Relaxed structures: amorphous Fe55B22Ta12W11

A learned potential made each cell by melting and quenching, and DFT then relaxed it at 0 K.

A cell of the glass, with its volume free (22 B, 55 Fe, 12 Ta and 11 W atoms), relaxed in r2SCAN:
100
Lattice="10.5062 0 0 0 10.5062 0 0 0 10.5062" pbc="T T T"
B 0.472 6.491 0.137
B 3.472 9.327 0.067
Fe 7.782 3.257 0.58
Fe 1.874 7.99 0.573
W 4.393 0.886 0.681
B 5.673 2.82 0.654
Fe 2.227 5.106 0.656
Fe 10.098 10.191 0.681
B 8.364 1.056 0.771
Fe 5.346 4.938 0.897
W 9.101 7.643 0.911
B 0.884 3.312 1.019
Fe 7.141 9.757 1.131
Ta 9.729 4.84 1.252
Fe 6.332 7.306 1.283
W 4.12 8.528 2.031
Fe 2.125 9.976 2.031
Fe 1.907 1.844 2.134
Fe 9.8 2.299 2.12
B 6.442 3.733 2.117
Fe 6.91 1.674 2.198
B 0.393 0.497 2.28
Fe 7.557 5.555 2.318
Fe 3.611 6.03 2.339
Fe 8.816 0.121 2.647
Ta 4.311 2.943 2.645
B 8.137 3.572 2.64
Ta 1.044 6.513 2.593
Fe 5.117 0.107 2.794
B 6.116 8.756 2.77
Fe 1.589 4.111 2.876
B 9.273 6.649 3.011
Ta 10.417 8.868 3.065
Fe 7.883 8.158 3.403
B 6.999 10.197 3.385
W 5.652 6.583 3.681
B 2.45 2.667 4.1
W 9.633 4.603 4.081
Fe 2.517 8.266 4.082
W 3.269 0.439 4.181
Fe 0.028 0.885 4.174
Fe 8.447 2.198 4.206
B 0.635 2.867 4.246
W 6.54 4.035 4.342
B 7.948 6.14 4.256
Fe 6.104 1.399 4.549
Fe 3.857 4.77 4.539
Fe 1.8 6.069 4.991
Ta 5.619 9.221 4.962
Ta 9.816 7.21 5.335
Ta 8.476 10.094 5.277
Fe 4.094 2.6 5.405
Fe 0.932 9.577 5.359
Fe 4.045 7.153 5.52
Fe 1.649 1.556 5.703
Fe 1.708 3.877 5.811
Fe 6.951 7.167 5.809
Fe 9.778 2.729 6.016
B 5.506 5.576 5.978
B 10.387 0.669 6.313
Fe 8.114 4.92 6.251
Fe 3.552 9.322 6.382
B 3.355 0.84 6.525
Fe 7.501 2.019 6.47
Fe 5.344 0.862 6.65
Fe 1.678 7.823 6.79
Fe 3.421 5.393 6.994
Fe 0.034 5.118 7.096
Ta 5.688 3.48 7.267
Fe 9.856 9.263 7.323
Fe 3.245 2.553 7.645
Fe 8.349 7.455 7.617
Fe 5.157 7.668 7.554
Ta 6.902 9.647 7.588
B 10.451 7.196 7.675
W 1.615 10.465 7.722
Fe 8.981 0.984 7.864
W 0.608 2.387 8.009
B 1.994 4.194 8.086
Fe 6.38 5.72 8.16
W 8.444 3.683 8.539
Fe 4.058 0.364 8.651
Fe 3.002 8.579 8.738
W 1.799 6.333 8.848
B 10.42 0.17 9.149
Fe 4.04 4.539 9.132
Fe 9.458 6.078 9.179
B 4.781 2.494 9.388
Fe 0.265 8.464 9.357
Ta 6.81 1.399 9.512
B 6.221 3.753 9.576
Fe 0.49 4.304 9.636
Fe 7.095 7.706 9.587
Fe 8.51 9.77 9.59
Fe 5.52 9.38 9.879
Ta 2.545 2.624 10.122
Ta 4.335 6.924 10.128
Fe 1.824 0.123 10.207
Fe 9.868 2.111 10.216
Fe 7.419 5.529 10.313

A cell of the glass, with its volume free (22 B, 55 Fe, 12 Ta and 11 W atoms), relaxed in r2SCAN:
100
Lattice="10.489 0 0 0 10.489 0 0 0 10.489" pbc="T T T"
Ta 1.878 8.121 0.08
Fe 5.625 1.59 0.201
B 5.67 3.629 0.153
W 3.491 3.964 0.381
Fe 5.604 9.484 0.426
Fe 8.63 5.398 0.556
Fe 8.161 8.469 0.674
W 3.196 1.003 0.775
B 2.361 6.069 1.151
B 9.157 10.071 1.166
W 4.575 6.873 1.295
Fe 9.665 1.411 1.439
Fe 1.285 2.525 1.439
Fe 7.597 3.014 1.386
B 10.181 8.542 1.368
Fe 6.18 4.999 1.453
Fe 0.103 6.229 1.532
B 7.067 6.869 1.512
Fe 1.021 10.289 1.592
Fe 7.375 0.576 1.848
Fe 10.07 3.938 2.046
Fe 5.183 2.74 2.183
B 3.126 2.958 2.312
Ta 3.538 9.229 2.383
Fe 5.197 0.45 2.528
Fe 1.901 4.8 2.68
W 6.573 8.803 2.729
Fe 8.81 7.37 2.9
Fe 8.373 5.099 2.962
Ta 1.202 7.764 3.009
Fe 4.25 4.733 3.102
B 0.43 1.21 3.202
Fe 2.574 1.236 3.362
Fe 6.16 6.536 3.375
B 6.487 1.812 3.55
Ta 9.447 9.851 3.473
W 8.73 2.234 3.615
B 1.383 10.12 3.609
Fe 3.428 6.807 3.788
B 3.297 3.145 4.036
W 6.536 3.999 4.069
W 0.871 3.088 4.343
Fe 0.057 5.717 4.291
Fe 7.04 0.124 4.488
B 9.973 7.847 4.735
Fe 2.847 9.018 4.749
Fe 5.123 8.388 4.803
B 0.795 9.103 4.846
Ta 4.526 0.737 4.939
Fe 7.813 6.076 5.106
Fe 5.105 5.791 5.26
B 2.746 2.292 5.406
W 2.746 4.93 5.478
W 7.773 8.417 5.527
Fe 9.623 1.324 5.771
Fe 7.021 2.245 5.756
Fe 4.694 3.291 5.825
W 9.276 3.96 5.78
Fe 1.687 0.374 5.865
B 3.556 7.221 5.875
Fe 1.425 7.396 5.961
B 5.936 9.574 6.211
Fe 10.013 9.429 6.279
Fe 9.626 6.752 6.482
Fe 1.145 2.638 6.842
Fe 7.955 0.068 6.921
Ta 6.867 4.792 7.016
Fe 0.828 5.099 7.013
B 4.531 5.009 7.136
Fe 5.46 7.18 7.128
Ta 3.696 9.255 7.143
Fe 5.799 0.821 7.211
Fe 3.374 1.598 7.285
B 7.637 6.969 7.352
Fe 8.37 2.552 7.803
Fe 2.864 6.583 7.923
B 10.305 3.697 8.04
Fe 10.247 0.763 8.141
Fe 2.979 4.055 8.088
Fe 1.025 8.76 8.073
B 0.502 6.764 8.156
W 8.879 8.559 8.305
Fe 6.397 9.086 8.324
Ta 5.382 2.927 8.415
Fe 9.113 5.421 8.466
Fe 2.083 0.294 8.839
Fe 4.577 0.215 9.132
Fe 4.894 5.406 9.194
Fe 1.53 2.641 9.302
B 3.494 2.089 9.36
Fe 4.266 8.046 9.425
Fe 7.291 4.104 9.603
Ta 6.891 6.821 9.601
Ta 7.753 0.492 9.665
Ta 1.014 5.12 9.881
Ta 9.552 2.932 10.041
Fe 9.951 7.281 10.036
Fe 10.297 9.789 10.048
B 3.148 6.191 10.096
B 0.781 1.114 10.41

A cell of the glass, with its volume free (22 B, 55 Fe, 12 Ta and 11 W atoms), relaxed in r2SCAN:
100
Lattice="10.5024 0 0 0 10.5024 0 0 0 10.5024" pbc="T T T"
Fe 6.529 5.799 0.074
Fe 9.003 0.725 0.265
Fe 5.197 9.511 0.265
W 4.426 7.08 0.386
B 10.162 4.682 0.541
Fe 1.577 5.883 0.505
Ta 9.185 6.921 0.473
B 2.367 0.25 0.556
B 4.625 2.228 0.707
Fe 6.358 3.661 0.792
W 3.772 4.468 0.908
Fe 7.636 9.456 0.897
Fe 2.511 8.697 0.973
Ta 6.644 1.273 1.243
B 2.983 2.268 1.262
Fe 1.259 3.469 1.339
Fe 8.977 3.039 1.543
Fe 0.46 1.276 1.609
B 0.661 7.38 1.748
W 10.051 9.362 1.659
Fe 3.995 0.329 1.8
Fe 8.05 5.227 2.008
Fe 6.643 7.551 1.968
B 4.504 8.467 2.124
B 1.779 10.22 2.171
Fe 5.441 5.402 2.464
W 0.141 5.296 2.593
W 2.764 6.726 2.66
B 1.266 8.615 2.81
B 8.112 8.994 2.773
W 4.745 2.667 2.931
Fe 5.986 9.857 2.995
W 8.513 1 3.209
Fe 2.455 1.404 3.319
Fe 7.187 3.488 3.4
Fe 0.055 2.672 3.525
Ta 2.564 4.122 3.634
Fe 9.219 7.193 3.582
W 3.145 9.248 3.692
Fe 0.567 0.025 3.871
B 7.212 8.215 4.04
Fe 7.179 6.041 4.078
Fe 5.187 7.656 4.103
Fe 9.19 4.529 4.539
Fe 8.907 9.477 4.548
Fe 4.499 0.532 4.579
Ta 5.027 4.776 4.94
B 1.436 1.902 5.012
B 8.202 2.569 5.048
Fe 0.914 5.92 4.957
Fe 1.055 8.307 5.025
Fe 6.071 2.152 5.097
Fe 3.177 6.62 5.079
Fe 9.874 1.376 5.498
Fe 3.414 2.459 5.632
B 8.483 6.175 5.687
Fe 0.755 3.585 5.799
Ta 6.612 9.836 5.817
B 10.439 9.848 5.787
Fe 2.08 0.055 5.866
Fe 7.289 4.417 6.107
Fe 6.647 7.27 6.051
W 3.818 8.75 6.257
Fe 9.36 7.966 6.486
Fe 10.105 5.558 6.793
Ta 2.643 4.661 6.944
Fe 8.805 10.386 7
Fe 7.098 1.814 7.118
Fe 5.271 3.495 7.053
Fe 4.659 6.365 7.082
Ta 4.533 0.806 7.286
Ta 9.156 3.114 7.323
W 1.607 7.326 7.253
B 7.601 8.629 7.666
Fe 0.553 9.605 7.688
Ta 1.551 1.722 7.794
B 0.703 3.874 7.944
Ta 7.814 6.217 8.132
Fe 5.449 8.479 8.067
B 3.654 2.831 8.171
B 6.984 3.825 8.279
B 10.054 7.25 8.339
B 9.5 0.889 8.68
Ta 6.968 0.014 8.946
B 5.485 6.618 8.946
Ta 3.022 9.362 8.943
Fe 4.764 4.677 9.083
Fe 0.196 5.444 9.106
Fe 2.939 6.35 9.092
Fe 9.179 9.052 9.235
Fe 5.563 2.389 9.266
Fe 2.301 3.843 9.446
Fe 7.839 2.362 9.544
Fe 3.497 1.327 9.731
W 10.346 2.742 9.783
Fe 6.903 7.997 9.802
Fe 0.718 0.049 9.913
Fe 0.853 7.953 9.862
Fe 8.384 4.513 9.979
B 1.735 1.89 10.418
